Relaxed structures: Pnma InSbS3(001) on F-43m AlP(100)

4 cells of InSbS3(001) on 10 of AlP(100), with [010] along [01-1]; the film is strained by +3.7% and +0.9% in the plane and −2.1% along its normal. The learned potential PET-MAD placed the film on the substrate, for up to three pairs of terminations. DFT then relaxed up to 6 Å on each side of the interface, with the rest of the substrate held and the rest of the film rigid, and the same atoms of each slab alone.

The interface (70 Al, 24 In, 70 P, 72 S and 24 Sb atoms), relaxed in r2SCAN+rVV10:
260
Lattice="0 7.7267 0 -19.3167 -3.8633 0 0 0 50.4" pbc="T T F"
Al -17.381 -1.929 6.623
Al -9.655 -1.929 6.623
P -13.519 -0.247 6.595
P -5.792 -0.247 6.595
P -17.384 0.253 6.595
P -9.658 0.253 6.595
P -1.931 0.253 6.595
Al -13.518 1.935 6.623
Al -5.791 1.935 6.623
P -17.382 3.616 6.595
P -9.656 3.616 6.595
P -1.929 3.616 6.595
P -13.521 4.116 6.595
P -5.794 4.116 6.595
Al -1.928 5.798 6.623
Al -15.452 0 8.003
Al -11.59 -0.003 8.005
Al -7.725 0 8.003
Al -3.864 -0.003 8.005
Al 0.001 0 8.003
Al -15.454 3.86 8.005
Al -11.589 3.863 8.003
Al -7.727 3.86 8.005
Al -3.862 3.863 8.003
Al 0 3.86 8.005
P -19.299 -1.934 9.396
P -15.47 -1.933 9.393
P -11.572 -1.934 9.396
P -15.436 1.929 9.396
P -11.607 1.93 9.393
P -7.709 1.929 9.396
P -3.88 1.931 9.393
P -7.743 5.794 9.393
P -3.846 5.792 9.396
P -0.017 5.794 9.393
Al -13.522 -1.933 10.746
Al -17.385 1.931 10.746
Al -9.658 1.931 10.746
Al -1.932 1.931 10.746
Al -5.795 5.794 10.746
Al -17.382 -1.931 10.77
Al -9.655 -1.931 10.77
Al -13.519 1.932 10.77
Al -5.792 1.932 10.77
Al -1.929 5.796 10.77
P -17.385 0 12.123
P -13.522 0 12.123
P -9.658 0 12.123
P -5.795 0 12.123
P -1.932 0 12.123
P -17.385 3.863 12.123
P -13.522 3.863 12.123
P -9.658 3.863 12.123
P -5.795 3.863 12.123
P -1.932 3.863 12.123
Al -15.453 0 13.488
Al -11.59 0 13.488
Al -7.727 0 13.488
Al -3.863 0 13.488
Al 0 0 13.488
Al -15.453 3.863 13.488
Al -11.59 3.863 13.488
Al -7.727 3.863 13.488
Al -3.863 3.863 13.488
Al 0 3.863 13.488
P -15.453 -1.932 14.854
P -11.59 -1.932 14.854
P -15.453 1.932 14.854
P -11.59 1.932 14.854
P -7.727 1.932 14.854
P -3.863 1.932 14.854
P 0 1.932 14.854
P -7.727 5.795 14.854
P -3.863 5.795 14.854
P 0 5.795 14.854
Al -17.385 -1.932 16.22
Al -13.522 -1.932 16.22
Al -9.658 -1.932 16.22
Al -17.385 1.932 16.22
Al -13.522 1.932 16.22
Al -9.658 1.932 16.22
Al -5.795 1.932 16.22
Al -1.932 1.932 16.22
Al -5.795 5.795 16.22
Al -1.932 5.795 16.22
P -17.385 0 17.586
P -13.522 0 17.586
P -9.658 0 17.586
P -5.795 0 17.586
P -1.932 0 17.586
P -17.385 3.863 17.586
P -13.522 3.863 17.586
P -9.658 3.863 17.586
P -5.795 3.863 17.586
P -1.932 3.863 17.586
Al -3.857 0 18.911
Al -15.436 3.863 18.935
Al 0.002 3.863 18.934
Al -15.449 0 18.952
Al -11.594 0 18.96
Al -7.746 0 18.976
Al 0.002 0 18.986
Al -11.593 3.863 18.971
Al -7.741 3.863 18.975
Al -3.864 3.863 18.952
P -3.842 1.899 20.246
P -3.842 5.827 20.246
P -15.405 -1.943 20.266
P -11.607 -1.923 20.3
P -15.405 1.943 20.266
P -11.607 1.923 20.3
P -7.785 1.926 20.435
P -0.022 1.979 20.402
P -0.022 5.748 20.402
P -7.785 5.801 20.435
Al -17.263 -2.049 21.671
Al -13.509 -1.94 21.729
Al -13.509 1.94 21.729
Al -5.695 1.944 21.664
Al -17.263 2.049 21.671
Al -5.695 5.781 21.664
Al -9.84 -1.933 21.84
Al -9.84 1.933 21.84
Al -2.078 1.908 21.806
Al -2.078 5.82 21.807
Al -7.709 3.863 22.31
Al -0.053 3.864 22.26
P -17.181 0 22.924
P -13.796 0 23.049
P -5.578 3.863 22.96
P -5.716 -0.001 23.116
P -1.71 0 23.124
P -17.568 3.864 23.086
P -13.259 3.864 23.057
P -9.754 3.863 23.23
P -2.085 3.864 23.169
P -9.732 0 23.25
Al -15.387 3.864 23.782
Al -11.869 0 24.225
Al -3.636 0 24.303
Sb -7.402 0 25.14
S -15.617 -2.092 25.427
S -15.617 2.091 25.425
Sb -17.108 0 25.6
S -5.967 2.098 25.581
S -5.968 5.627 25.581
S -12.396 -0.001 26.439
Sb -7.604 3.862 26.405
S -3.207 -0.001 26.532
Sb -17.378 3.862 26.522
S -12.666 3.861 26.628
S -3.208 3.862 26.798
In -14.049 -1.943 27.604
In -14.05 1.939 27.603
In -4.65 1.889 27.821
In -4.65 5.835 27.821
S -19.027 -1.957 27.88
S -9.371 1.935 27.87
S -19.027 1.955 27.879
S -9.372 5.787 27.872
S -15.704 -0.003 28.086
S -15.907 3.863 28.513
S -6.194 -0.001 28.63
In -1.436 -0.002 28.648
S -6.373 3.862 28.593
In -11.03 -0.001 28.676
In -11.121 3.861 28.685
In -1.651 3.862 28.748
S -12.55 -1.878 29.635
S -12.552 1.875 29.635
S -2.873 1.834 29.708
S -2.873 5.891 29.708
Sb -17.784 -1.935 30.129
Sb -17.784 1.932 30.129
Sb -8.122 1.913 30.076
Sb -8.12 5.813 30.077
S -19.303 -0.001 30.857
S -9.645 -0.001 30.857
S -19.303 3.862 30.857
S -9.645 3.862 30.857
S -14.472 0.003 31.979
S -4.814 0.003 31.979
S -14.472 3.866 31.979
S -4.814 3.866 31.979
Sb -12.951 -1.924 32.745
Sb -12.951 1.94 32.745
Sb -3.292 1.94 32.745
Sb -3.292 5.803 32.745
S -17.422 -1.947 33.156
S -17.422 1.917 33.156
S -7.763 1.917 33.156
S -7.763 5.78 33.156
In -15.993 -0.014 34.13
In -6.334 -0.014 34.13
In -15.993 3.849 34.13
In -6.334 3.849 34.13
S -11.076 0.013 34.414
S -1.418 0.013 34.414
S -11.076 3.876 34.414
S -1.418 3.876 34.414
S -14.199 -1.938 34.948
S -14.199 1.925 34.948
S -4.541 1.925 34.948
S -4.541 5.789 34.948
In -18.937 -1.916 35.234
In -18.937 1.947 35.234
In -9.279 1.947 35.234
In -9.279 5.811 35.234
S -17.51 0.019 36.206
S -7.851 0.019 36.206
S -17.51 3.882 36.206
S -7.851 3.882 36.206
Sb -12.324 0.009 36.613
Sb -2.666 0.009 36.613
Sb -12.324 3.873 36.613
Sb -2.666 3.873 36.613
S -10.8 -1.922 37.384
S -10.8 1.941 37.384
S -1.142 1.941 37.384
S -1.142 5.805 37.384
S -15.635 -1.917 38.508
S -15.635 1.946 38.508
S -5.976 1.946 38.508
S -5.976 5.81 38.508
Sb -17.169 0.015 39.245
Sb -7.51 0.015 39.245
Sb -17.169 3.878 39.245
Sb -7.51 3.878 39.245
S -12.684 0.021 39.672
S -3.026 0.021 39.672
S -12.684 3.884 39.672
S -3.026 3.884 39.672
In -14.094 -1.911 40.644
In -14.094 1.953 40.644
In -4.436 1.953 40.644
In -4.436 5.816 40.644
S -19.099 -1.91 40.892
S -19.099 1.953 40.892
S -9.44 1.953 40.892
S -9.44 5.817 40.892
S -15.945 0.014 41.44
S -6.286 0.014 41.44
S -15.945 3.878 41.44
S -6.286 3.878 41.44
In -11.313 0.023 41.864
In -1.655 0.023 41.864
In -11.313 3.887 41.864
In -1.655 3.887 41.864
S -12.724 -1.909 42.781
S -12.724 1.954 42.781
S -3.066 1.954 42.781
S -3.066 5.817 42.781
Sb -17.801 -1.902 42.966
Sb -17.801 1.962 42.966
Sb -8.143 1.962 42.966
Sb -8.143 5.825 42.966
S -19.269 -3.839 43.867
S -19.269 0.024 43.867
S -9.611 0.024 43.867
S -9.611 3.888 43.867

The strained slab of Pnma InSbS3(001) alone (24 In, 72 S and 24 Sb atoms), relaxed in r2SCAN+rVV10:
120
Lattice="0 7.7267 0 -19.3167 -3.8633 0 0 0 32" pbc="T T F"
S -15.651 -1.932 6.772
S -15.651 1.932 6.772
S -5.993 1.932 6.771
S -5.992 5.795 6.771
Sb -17.099 0.001 7.694
Sb -7.44 0 7.694
Sb -17.099 3.863 7.694
Sb -7.44 3.864 7.694
S -12.543 0 7.876
S -2.886 0 7.876
S -12.543 3.864 7.876
S -2.885 3.864 7.876
In -13.957 -1.931 8.795
In -13.956 1.932 8.794
In -4.299 1.932 8.794
In -4.299 5.795 8.794
S -18.992 -1.932 9.232
S -18.993 1.931 9.235
S -9.334 1.931 9.234
S -9.333 5.795 9.231
S -15.801 0 9.757
S -6.143 -0.001 9.757
S -15.801 3.862 9.757
S -6.143 3.863 9.757
In -11.176 0 10.02
In -1.518 0.001 10.02
In -11.176 3.865 10.02
In -1.518 3.863 10.02
S -12.591 -1.931 10.992
S -12.589 1.932 10.991
S -2.933 1.932 10.992
S -2.932 5.796 10.991
Sb -17.775 -1.933 11.438
Sb -17.774 1.93 11.44
Sb -8.116 1.93 11.439
Sb -8.117 5.794 11.438
S -19.303 -0.002 12.171
S -9.644 -0.002 12.171
S -19.303 3.862 12.171
S -9.644 3.862 12.171
S -14.471 0.002 13.292
S -4.813 0.002 13.292
S -14.471 3.866 13.292
S -4.813 3.866 13.292
Sb -12.95 -1.924 14.058
Sb -12.95 1.939 14.058
Sb -3.292 1.939 14.058
Sb -3.292 5.803 14.058
S -17.421 -1.947 14.469
S -17.421 1.916 14.469
S -7.763 1.916 14.469
S -7.763 5.78 14.469
In -15.992 -0.015 15.443
In -6.334 -0.015 15.443
In -15.992 3.849 15.443
In -6.334 3.849 15.443
S -11.075 0.013 15.727
S -1.417 0.013 15.727
S -11.075 3.876 15.727
S -1.417 3.876 15.727
S -14.199 -1.938 16.262
S -14.199 1.925 16.262
S -4.54 1.925 16.262
S -4.54 5.788 16.262
In -18.937 -1.917 16.547
In -18.937 1.947 16.547
In -9.278 1.947 16.547
In -9.278 5.81 16.547
S -17.509 0.018 17.519
S -7.851 0.018 17.519
S -17.509 3.882 17.519
S -7.851 3.882 17.519
Sb -12.323 0.009 17.927
Sb -2.665 0.009 17.927
Sb -12.323 3.872 17.927
Sb -2.665 3.872 17.927
S -10.799 -1.922 18.698
S -10.799 1.941 18.698
S -1.141 1.941 18.698
S -1.141 5.804 18.698
S -15.634 -1.917 19.822
S -15.634 1.946 19.822
S -5.976 1.946 19.822
S -5.976 5.809 19.822
Sb -17.168 0.014 20.559
Sb -7.51 0.014 20.559
Sb -17.168 3.878 20.559
Sb -7.51 3.878 20.559
S -12.684 0.02 20.986
S -3.025 0.02 20.986
S -12.684 3.884 20.986
S -3.025 3.884 20.986
In -14.093 -1.911 21.957
In -14.093 1.952 21.957
In -4.435 1.952 21.957
In -4.435 5.816 21.957
S -19.098 -1.91 22.206
S -19.098 1.953 22.206
S -9.44 1.953 22.206
S -9.44 5.816 22.206
S -15.944 0.014 22.753
S -6.286 0.014 22.753
S -15.944 3.877 22.753
S -6.286 3.877 22.753
In -11.312 0.023 23.177
In -1.654 0.023 23.177
In -11.312 3.886 23.177
In -1.654 3.886 23.177
S -12.723 -1.91 24.094
S -12.723 1.954 24.094
S -3.065 1.954 24.094
S -3.065 5.817 24.094
Sb -17.8 -1.902 24.28
Sb -17.8 1.961 24.28
Sb -8.142 1.961 24.28
Sb -8.142 5.825 24.28
S -19.269 -3.84 25.181
S -19.269 0.024 25.181
S -9.611 0.024 25.181
S -9.611 3.887 25.181

The interface (70 Al, 24 In, 70 P, 72 S and 24 Sb atoms), relaxed in r2SCAN+rVV10:
260
Lattice="0 7.7267 0 -19.3167 -3.8633 0 0 0 51.84" pbc="T T F"
P -13.52 -0.013 6.676
P -5.793 -0.013 6.676
P -17.383 3.85 6.676
P -9.656 3.85 6.676
P -1.929 3.85 6.676
Al -14.96 -0.002 8.367
Al -12.085 0.002 8.371
Al -7.234 -0.002 8.367
Al -4.359 0.002 8.371
Al -18.824 3.862 8.367
Al -15.949 3.865 8.371
Al -11.097 3.862 8.367
Al -8.222 3.865 8.371
Al -3.37 3.862 8.367
Al -0.495 3.865 8.371
P -19.315 -1.932 9.64
P -15.457 -1.93 9.642
P -11.588 -1.932 9.64
P -15.451 1.931 9.64
P -11.594 1.934 9.642
P -7.725 1.931 9.64
P -3.867 1.934 9.642
P -7.73 5.797 9.642
P -3.861 5.794 9.64
P -0.004 5.797 9.642
Al -13.52 -1.964 11.018
Al -17.385 -1.901 11.023
Al -9.658 -1.901 11.023
Al -17.384 1.899 11.018
Al -9.657 1.899 11.018
Al -1.93 1.899 11.018
Al -13.521 1.963 11.023
Al -5.795 1.963 11.023
Al -5.793 5.763 11.018
Al -1.931 5.826 11.023
P -17.385 0 12.398
P -13.521 -0.003 12.359
P -9.659 0 12.398
P -5.794 -0.003 12.359
P -1.932 0 12.398
P -17.384 3.861 12.359
P -13.522 3.864 12.398
P -9.658 3.861 12.359
P -5.795 3.864 12.398
P -1.931 3.861 12.359
Al -15.453 0 13.739
Al -11.59 0 13.739
Al -7.727 0 13.739
Al -3.863 0 13.739
Al 0 0 13.739
Al -15.453 3.863 13.739
Al -11.59 3.863 13.739
Al -7.727 3.863 13.739
Al -3.863 3.863 13.739
Al 0 3.863 13.739
P -15.453 -1.932 15.105
P -11.59 -1.932 15.105
P -15.453 1.932 15.105
P -11.59 1.932 15.105
P -7.727 1.932 15.105
P -3.863 1.932 15.105
P 0 1.932 15.105
P -7.727 5.795 15.105
P -3.863 5.795 15.105
P 0 5.795 15.105
Al -17.385 -1.932 16.471
Al -13.522 -1.932 16.471
Al -9.658 -1.932 16.471
Al -17.385 1.932 16.471
Al -13.522 1.932 16.471
Al -9.658 1.932 16.471
Al -5.795 1.932 16.471
Al -1.932 1.932 16.471
Al -5.795 5.795 16.471
Al -1.932 5.795 16.471
P -17.385 0 17.837
P -13.522 0 17.837
P -9.658 0 17.837
P -5.795 0 17.837
P -1.932 0 17.837
P -17.385 3.863 17.837
P -13.522 3.863 17.837
P -9.658 3.863 17.837
P -5.795 3.863 17.837
P -1.932 3.863 17.837
Al -15.453 0 19.203
Al -11.59 0 19.203
Al -7.727 0 19.203
Al -3.863 0 19.203
Al 0 0 19.203
Al -15.453 3.863 19.203
Al -11.59 3.863 19.203
Al -7.727 3.863 19.203
Al -3.863 3.863 19.203
Al 0 3.863 19.203
P -19.266 1.932 20.55
P -3.886 1.932 20.532
P -3.927 5.795 20.541
P -19.239 -1.932 20.578
P -15.47 -1.932 20.557
P -11.598 -1.932 20.582
P -15.448 1.932 20.594
P -11.658 1.932 20.594
P -7.702 1.932 20.605
P -7.709 5.795 20.6
Al -1.923 1.933 21.797
Al -1.946 5.795 21.773
Al -13.565 -1.931 21.932
Al -9.702 1.932 21.912
Al -17.319 -1.931 22.034
Al -9.656 -1.932 21.953
Al -17.364 1.933 21.986
Al -5.742 1.931 21.98
Al -5.79 5.792 22.003
Al -13.573 1.933 22.061
P -1.872 -0.007 23.098
P -1.871 3.871 23.098
P -9.666 0.009 23.276
P -9.665 3.855 23.276
P -13.607 -0.087 23.397
P -17.325 0.029 23.408
P -5.747 0.004 23.419
P -17.327 3.837 23.408
P -5.742 3.856 23.422
P -13.606 3.952 23.396
Al -3.683 -0.213 24.485
Al -7.772 0.648 24.528
Al -7.77 3.216 24.527
Al -3.677 4.062 24.493
Al -0.061 0.035 24.645
Al -0.059 3.832 24.644
Al -11.585 -0.056 24.668
Al -11.585 3.921 24.668
Al -15.455 0.167 24.961
Al -15.455 3.7 24.96
P -0.88 1.935 25.73
P -11.855 1.933 25.925
P -3.05 5.792 26.009
P -11.521 -1.931 26.067
P -14.057 1.934 26.084
Sb -0.469 5.798 26.389
S -7.753 -0.053 26.701
S -7.753 3.919 26.701
S -16.828 -0.066 26.776
S -16.827 3.938 26.775
Sb -9.454 5.796 27.49
Sb -18.506 -1.928 27.577
Sb -9.203 1.934 27.824
S -4.5 1.937 27.791
S -4.178 5.798 27.797
S -14.177 -1.928 28.202
S -14.259 1.935 28.177
In -5.776 0.065 28.992
In -5.775 3.806 28.993
In -15.728 -0.052 29.237
S -1.002 0.059 29.227
S -1 3.81 29.226
In -15.727 3.922 29.236
S -10.711 0.052 29.316
S -10.711 3.815 29.316
S -7.145 5.799 29.709
S -7.571 1.935 29.764
S -17.193 1.936 29.977
In -2.676 1.936 30.02
In -2.615 5.798 30.107
In -12.665 -1.928 30.18
In -12.461 1.934 30.159
S -17.111 -1.929 30.34
S -4.145 0.01 30.928
S -4.146 3.861 30.931
S -13.85 0.076 31.158
S -13.85 3.794 31.157
Sb -19.02 -0.014 31.442
Sb -19.02 3.881 31.442
Sb -9.374 -0.002 31.553
Sb -9.374 3.87 31.554
S -10.878 -1.929 32.264
S -10.878 1.934 32.264
S -1.22 1.934 32.264
S -1.22 5.797 32.264
S -15.706 -1.925 33.386
S -15.706 1.938 33.386
S -6.047 1.938 33.386
S -6.047 5.801 33.386
Sb -14.184 0.012 34.151
Sb -4.526 0.012 34.151
Sb -14.184 3.875 34.151
Sb -4.526 3.875 34.151
S -18.655 -0.011 34.563
S -8.997 -0.011 34.563
S -18.655 3.852 34.563
S -8.997 3.852 34.563
In -17.226 -1.942 35.536
In -17.226 1.921 35.536
In -7.568 1.921 35.536
In -7.568 5.784 35.536
S -12.31 -1.915 35.821
S -12.31 1.948 35.821
S -2.651 1.948 35.821
S -2.651 5.812 35.821
S -15.433 -0.003 36.355
S -5.774 -0.003 36.355
S -15.433 3.861 36.355
S -5.774 3.861 36.355
In -10.512 0.019 36.641
In -0.854 0.019 36.641
In -10.512 3.883 36.641
In -0.854 3.883 36.641
S -18.743 -1.909 37.613
S -18.743 1.954 37.613
S -9.085 1.954 37.613
S -9.085 5.817 37.613
Sb -13.557 -1.919 38.02
Sb -13.557 1.945 38.02
Sb -3.899 1.945 38.02
Sb -3.899 5.808 38.02
S -12.034 0.013 38.791
S -2.375 0.013 38.791
S -12.034 3.877 38.791
S -2.375 3.877 38.791
S -16.868 0.018 39.915
S -7.21 0.018 39.915
S -16.868 3.882 39.915
S -7.21 3.882 39.915
Sb -18.402 -1.913 40.652
Sb -18.402 1.95 40.652
Sb -8.744 1.95 40.652
Sb -8.744 5.814 40.652
S -13.918 -1.907 41.079
S -13.918 1.956 41.079
S -4.26 1.956 41.079
S -4.26 5.819 41.079
In -15.328 0.025 42.051
In -5.669 0.025 42.051
In -15.328 3.888 42.051
In -5.669 3.888 42.051
S -10.674 0.025 42.299
S -1.016 0.025 42.299
S -10.674 3.889 42.299
S -1.016 3.889 42.299
S -17.178 -1.914 42.846
S -17.178 1.95 42.846
S -7.52 1.95 42.846
S -7.52 5.813 42.846
In -12.546 -1.905 43.271
In -12.546 1.959 43.271
In -2.888 1.959 43.271
In -2.888 5.822 43.271
S -13.957 0.026 44.188
S -4.299 0.026 44.188
S -13.957 3.889 44.188
S -4.299 3.889 44.188
Sb -19.035 0.034 44.373
Sb -9.376 0.034 44.373
Sb -19.035 3.897 44.373
Sb -9.376 3.897 44.373
S -10.845 -1.904 45.274
S -10.845 1.96 45.274
S -1.186 1.96 45.274
S -1.186 5.823 45.274
